Relaxed structures: P42/nmc HfO2(001) on C2/c BiVO4(010)

2 cells of HfO2(001) on 1 of BiVO4(010), with [1-10] along [001]; the film is strained by +1.5% and +1.4% in the plane and −0.4% along its normal. The learned potential PET-MAD placed the film on the substrate, for up to three pairs of terminations. DFT then relaxed up to 6 Å on each side of the interface, with the rest of the substrate held and the rest of the film rigid, and the same atoms of each slab alone.

The interface (8 Bi, 14 Hf, 60 O and 8 V atoms), relaxed in r2SCAN+rVV10:
90
Lattice="5.1104 0 0 0.0016 5.1177 0 0 0 53.76" pbc="T T F"
O 2.406 1.825 6.676
O 0.123 3.327 6.705
V 1.275 2.559 7.631
Bi 3.843 5.098 7.662
O 0.452 1.229 8.517
O 2.111 3.873 8.529
O 3.075 1.259 9.474
O 4.592 3.86 9.475
Bi 1.28 0.001 10.377
V 3.83 2.558 10.373
O 5.068 1.871 11.314
O 2.597 3.245 11.319
O 2.556 0.724 12.405
O 0.001 4.394 12.405
V 3.833 0 13.321
Bi 1.278 2.559 13.326
O 4.546 1.271 14.243
O 3.121 3.847 14.243
O 1.991 1.271 15.311
O 0.566 3.847 15.311
V 1.278 0 16.233
Bi 3.834 2.559 16.228
O 0.001 0.724 17.149
O 2.556 4.394 17.149
O 2.555 1.835 18.188
O 0.001 3.282 18.188
Bi 3.833 0 19.109
V 1.278 2.559 19.104
O 0.565 1.288 20.025
O 1.992 3.83 20.025
O 3.12 1.288 21.093
O 4.547 3.829 21.093
Bi 1.278 0 22.01
V 3.834 2.559 22.015
O 0 1.835 22.931
O 2.557 3.282 22.931
O 5.096 4.371 23.911
O 2.491 0.746 23.974
Bi 1.302 2.53 24.846
V 3.834 5.108 24.837
O 4.551 1.246 25.723
O 3.163 3.87 25.792
O 1.953 1.347 26.944
O 0.583 4.1 27.017
V 1.391 0.097 27.943
Bi 3.923 2.553 27.903
O 2.736 4.282 28.635
O 0.225 0.863 29.065
O 2.761 1.513 29.599
O 4.99 3.434 29.758
Hf 3.762 5.015 30.431
Hf 1.179 2.23 30.738
O 2.468 3.749 31.338
O 0.049 0.742 31.69
O 2.611 1.039 32.158
O 0.224 3.192 32.401
Hf 1.566 4.61 33.091
Hf 4.106 1.877 33.364
O 2.722 3.287 34.136
O 0.212 0.495 34.286
O 2.772 0.664 34.782
O 0.016 2.968 34.923
Hf 1.323 1.739 35.839
Hf 3.879 4.298 35.839
O 0.048 0.456 36.861
O 2.604 3.015 36.861
O 2.604 0.457 37.382
O 0.05 3.015 37.382
Hf 3.878 1.739 38.405
Hf 1.324 4.298 38.405
O 0.049 0.462 39.426
O 2.605 3.02 39.426
O 2.603 0.461 39.948
O 0.048 3.02 39.948
Hf 1.323 1.739 40.969
Hf 3.879 4.298 40.969
O 0.059 0.445 41.963
O 2.615 3.004 41.963
O 2.611 0.452 42.588
O 0.057 3.01 42.588
Hf 3.867 1.75 43.567
Hf 1.313 4.308 43.567
O 0.055 0.485 44.516
O 2.611 3.043 44.516
O 2.613 0.49 45.282
O 0.059 3.049 45.282
Hf 1.33 1.765 46.187
Hf 3.886 4.324 46.187
O 0.054 0.486 47.107
O 2.61 3.045 47.107

The strained slab of P42/nmc HfO2(001) alone (14 Hf and 28 O atoms), relaxed in r2SCAN+rVV10:
42
Lattice="5.1104 0 0 0.0016 5.1177 0 0 0 30.72" pbc="T T F"
O 2.167 1.152 6.639
O 4.723 3.713 6.637
Hf 0.852 2.468 7.524
Hf 3.408 5.025 7.527
O 4.859 1.014 8.394
O 2.305 3.569 8.397
O 2.523 0.788 9.325
O 5.076 3.352 9.322
Hf 4.012 1.866 10.243
Hf 1.457 4.422 10.248
O 0.147 0.595 11.199
O 2.705 3.149 11.2
O 2.681 0.544 11.847
O 0.132 3.109 11.845
Hf 1.315 1.738 12.832
Hf 3.871 4.297 12.832
O 0.04 0.455 13.854
O 2.596 3.014 13.854
O 2.597 0.455 14.375
O 0.042 3.014 14.375
Hf 3.871 1.738 15.398
Hf 1.316 4.297 15.398
O 0.041 0.46 16.419
O 2.597 3.019 16.419
O 2.595 0.46 16.941
O 0.04 3.019 16.941
Hf 1.315 1.738 17.962
Hf 3.871 4.297 17.962
O 0.052 0.444 18.956
O 2.607 3.003 18.956
O 2.603 0.451 19.581
O 0.049 3.009 19.581
Hf 3.86 1.748 20.56
Hf 1.305 4.307 20.56
O 0.047 0.484 21.509
O 2.603 3.042 21.509
O 2.605 0.489 22.275
O 0.051 3.048 22.275
Hf 1.322 1.764 23.18
Hf 3.878 4.323 23.18
O 0.046 0.485 24.1
O 2.602 3.044 24.1

The interface (8 Bi, 14 Hf, 60 O and 8 V atoms), relaxed in r2SCAN+rVV10:
90
Lattice="5.1104 0 0 0.0016 5.1177 0 0 0 53.76" pbc="T T F"
O 2.017 1.145 6.685
O 0.517 3.979 6.69
V 1.276 0.001 7.627
Bi 3.841 2.563 7.661
O 5.075 0.831 8.533
O 2.606 4.291 8.514
O 2.585 1.801 9.473
O 5.09 3.321 9.466
V 1.279 2.558 10.368
Bi 3.837 5.117 10.37
O 0.594 1.327 11.314
O 1.96 3.794 11.308
O 3.12 1.288 12.416
O 4.547 3.829 12.416
Bi 1.278 0 13.333
V 3.834 2.559 13.338
O 0 1.835 14.254
O 2.557 3.282 14.254
O 2.556 0.724 15.292
O 0.001 4.394 15.292
V 3.833 0 16.209
Bi 1.278 2.559 16.213
O 4.546 1.271 17.13
O 3.121 3.847 17.13
O 1.991 1.271 18.198
O 0.566 3.847 18.198
V 1.278 0 19.12
Bi 3.834 2.559 19.115
O 0.001 0.724 20.036
O 2.556 4.394 20.036
O 2.555 1.835 21.075
O 0.001 3.282 21.075
Bi 3.833 0 21.996
V 1.278 2.559 21.991
O 0.565 1.288 22.913
O 1.992 3.83 22.913
O 3.094 1.299 23.906
O 4.576 3.902 23.971
V 3.826 2.558 24.833
Bi 1.249 5.089 24.844
O 5.084 1.834 25.715
O 2.584 3.233 25.784
O 0.071 4.443 26.926
O 2.814 0.697 27
Bi 1.274 2.472 27.889
V 3.931 5.006 27.927
O 3 3.664 28.621
O 4.697 1.055 29.045
O 0.236 3.636 29.583
O 2.155 1.405 29.743
Hf 3.736 2.634 30.418
Hf 0.954 0.101 30.721
O 2.47 3.928 31.323
O 4.579 1.232 31.672
O 4.876 3.781 32.142
O 1.916 1.055 32.384
Hf 3.332 4.829 33.077
Hf 0.603 2.285 33.348
O 2.01 3.671 34.12
O 4.334 1.065 34.27
O 4.505 3.619 34.765
O 1.695 1.262 34.906
Hf 3.029 2.505 35.823
Hf 0.474 5.064 35.823
O 4.309 1.229 36.845
O 1.755 3.788 36.845
O 1.755 1.229 37.366
O 4.311 3.788 37.366
Hf 0.474 2.505 38.389
Hf 3.03 5.064 38.389
O 4.31 1.224 39.41
O 1.756 3.783 39.41
O 1.753 1.224 39.932
O 4.309 3.783 39.932
Hf 3.029 2.505 40.953
Hf 0.474 5.064 40.953
O 4.321 1.24 41.947
O 1.766 3.799 41.947
O 1.762 1.234 42.571
O 4.318 3.792 42.571
Hf 0.463 2.495 43.55
Hf 3.019 5.054 43.55
O 4.316 1.201 44.5
O 1.762 3.76 44.5
O 1.764 1.195 45.266
O 4.32 3.754 45.266
Hf 3.036 2.479 46.171
Hf 0.482 5.038 46.171
O 4.315 1.199 47.091
O 1.761 3.758 47.091
